Relaxed structures from a DFT study of perovskite BaSnO3; (001) film at +3% biaxial strain

They can include metastable forms, forms that only their symmetry keeps from distorting, and reference structures, such as a clean host or a free molecule. Many lattices were held, and may come from another functional. Learned potentials proposed many of the starting structures, and made any amorphous part.

A crystal, started in the perovskite structure (BaSnO3), relaxed in PBEsol while clamped as a (001) film:
{"group": "P4/mmm", "cell": {"a": 4.246, "c": 4.055}, "sites": [["Ba", "1c", 0.5, 0.5, 0], ["O", "1a", 0, 0, 0], ["O", "2e", 0, 0.5, 0.5], ["Sn", "1b", 0, 0, 0.5]]}

A crystal, started in the perovskite structure (BaSnO3), relaxed in PBEsol while clamped as a (001) film:
{"group": "Fmmm", "cell": {"a": 8.089, "b": 8.492, "c": 8.492}, "sites": [["Ba", "8i", 0, 0, 0.2484], ["O", "8f", 0.25, 0.25, 0.25], ["O", "8g", 0.2257, 0, 0.5], ["O", "8h", 0, 0.2223, 0], ["Sn", "8e", 0.25, 0.25, 0]]}

A crystal, started in the perovskite structure (BaSnO3), relaxed in r2SCAN+rVV10 while clamped as a (001) film:
{"group": "Fmmm", "cell": {"a": 8.103, "b": 8.489, "c": 8.489}, "sites": [["Ba", "8i", 0, 0, 0.2495], ["O", "8f", 0.25, 0.25, 0.25], ["O", "8g", 0.2435, 0, 0.5], ["O", "8h", 0, 0.2427, 0], ["Sn", "8e", 0.25, 0.25, 0]]}

A crystal, started in the perovskite structure (BaSnO3), relaxed in LDA while clamped as a (001) film:
{"group": "Fmmm", "cell": {"a": 8.017, "b": 8.415, "c": 8.415}, "sites": [["Ba", "8i", 0, 0, 0.2483], ["O", "8f", 0.25, 0.25, 0.25], ["O", "8g", 0.2271, 0, 0.5], ["O", "8h", 0, 0.2237, 0], ["Sn", "8e", 0.25, 0.25, 0]]}
